Relaxed surfaces of NiMnLiRuO6 (R3)

Miller indices refer to the conventional cell with roughly a = 5.0 Å, c = 13.8 Å. A slab's termination, or an adsorbate's site, needn't be the most stable one. Unless it was free, the lattice is the bulk crystal's, which may come from another functional.

A (0001) slab (3 Li, 3 Mn, 3 Ni, 18 O and 3 Ru atoms, net moment 11.4 μB), relaxed in r2SCAN+U with the first 10 atoms held:
30
Lattice="4.9665 0 0 -2.4833 4.3011 0 0 0 27.4462" pbc="T T F"
Ni 0 2.867 11.79
O 1.57 0.078 12.719
O 4.114 1.32 12.719
O 1.766 2.902 12.719
Mn 2.483 1.434 13.664
Ru 0 0 13.909
O 3.297 0.179 14.862
O 0.99 1.356 14.862
O 3.163 2.766 14.862
Li 0 2.867 15.656
Ni 0 0 7.6
O 1.786 0.001 8.096
O 4.072 1.546 8.096
O 1.591 2.753 8.096
Mn 0 2.867 9.101
Ru 2.483 1.434 9.291
O 0.811 1.59 10.247
O -1.512 2.804 10.247
O 0.701 4.209 10.247
Li 0 0 11.164
Ni 2.483 1.434 16.408
O -0.718 1.444 17.294
O 1.592 2.957 17.294
O -0.874 4.201 17.294
Mn 0 0 18.325
Ru 0 2.867 18.459
O 0.674 1.386 19.416
O -1.62 3.024 19.416
O 0.946 4.192 19.416
Li 2.483 1.434 19.938

A (10-17) slab (6 Li, 6 Mn, 6 Ni, 36 O and 6 Ru atoms, net moment 23.3 μB), relaxed in r2SCAN+U with the first 26 atoms held:
60
Lattice="4.9665 0 0 -2.4833 11.0317 0 0 0 25.8288" pbc="T T F"
O 0.99 5.373 10.782
O 1.63 0.603 10.96
Li 2.483 8.241 11.217
Ni 0 9.842 11.162
O 3.297 6.444 11.27
O 4.053 1.733 11.476
Mn 2.483 4.805 11.839
O 0.68 8.003 11.982
O 1.766 3.077 12.089
Ru 0 6.211 12.211
O -1.494 9.286 12.567
O -0.853 4.516 12.746
Ni 0 2.723 12.948
Li 2.483 1.122 13.003
O 0.814 10.357 13.056
O 1.57 5.646 13.261
Mn 0 8.718 13.625
O 0.68 0.884 13.768
O -0.717 6.99 13.875
Ru 2.483 10.124 13.997
O 3.473 2.167 14.353
O 1.63 8.429 14.532
Ni 2.483 6.636 14.734
O 0.814 3.238 14.842
Li 0 5.035 14.789
O -0.913 9.559 15.047
O -1.526 8.496 7.338
O 0.804 9.528 7.733
Li 2.465 0.221 7.906
O 0.647 0.074 8.397
Mn -0.121 7.899 8.407
O -0.687 6.242 8.564
Ru 2.411 9.353 8.609
O 3.421 1.466 9.002
O 1.595 7.625 9.178
O 0.845 2.553 9.495
Li -0.056 4.353 9.456
Ni 2.595 5.995 9.462
O -0.937 8.802 9.76
Mn -0.014 0.915 9.959
O 3.136 4.12 10.176
O 1.747 10.197 10.294
Ru 2.466 2.273 10.417
Mn 0.017 1.602 15.397
O 3.162 4.814 15.585
O 1.81 10.889 15.734
Ru 2.491 3.008 15.804
O 0.942 6.111 16.118
O 1.646 1.277 16.307
Li 2.246 8.894 16.429
Ni 0.01 10.552 16.39
O 3.245 7.259 16.616
O 4.097 2.46 16.841
Mn 2.471 5.624 17.212
O 0.487 8.87 17.343
O 1.776 3.867 17.481
Ru 0.049 7.076 17.46
Ni -0.029 3.728 17.937
O -0.883 5.383 18.111
O 1.52 6.527 18.524

A (10-14) slab (4 Li, 4 Mn, 4 Ni, 24 O and 4 Ru atoms, net moment 16 μB), relaxed in r2SCAN+U with the first 18 atoms held:
40
Lattice="4.9665 0 0 0 7.3394 0 0 0 24.9442" pbc="T T F"
O 0.814 3.069 10.629
O 4.249 6.943 10.603
Mn 0 1.341 10.782
Li 0 4.825 11.015
Ni 2.483 6.391 11.351
Ru 2.483 2.615 11.485
O 1.63 0.84 11.591
O 3.163 4.408 11.699
O 4.053 1.81 12.366
O 0.99 5.51 12.578
O 1.766 2.965 13.288
O 3.297 6.43 13.313
Mn 2.483 4.702 13.466
Li 2.483 0.846 13.699
Ni 0 2.412 14.035
Ru 0 5.975 14.169
O 4.114 4.201 14.275
O 0.68 0.43 14.383
O 0.962 6.078 7.269
O 3.299 7.024 7.92
O 1.804 3.614 7.954
Mn 2.374 5.272 8.17
Li 2.424 1.473 8.345
Ru 4.901 6.584 8.731
Ni 0.137 3.123 8.761
O 4.106 4.793 8.863
O 0.634 1.095 8.99
O 1.557 5.786 9.712
O 3.464 2.174 9.905
O 1.553 5.153 15.056
O 3.473 1.517 15.247
O 0.804 2.47 16.04
O 4.3 6.288 16.045
Mn 0.045 0.728 16.194
Li 4.753 4.132 16.237
Ni 2.497 5.793 16.6
Ru 2.575 2.063 16.785
O 1.669 0.222 16.952
O 2.979 3.855 17.08
O 4.041 1.289 17.688
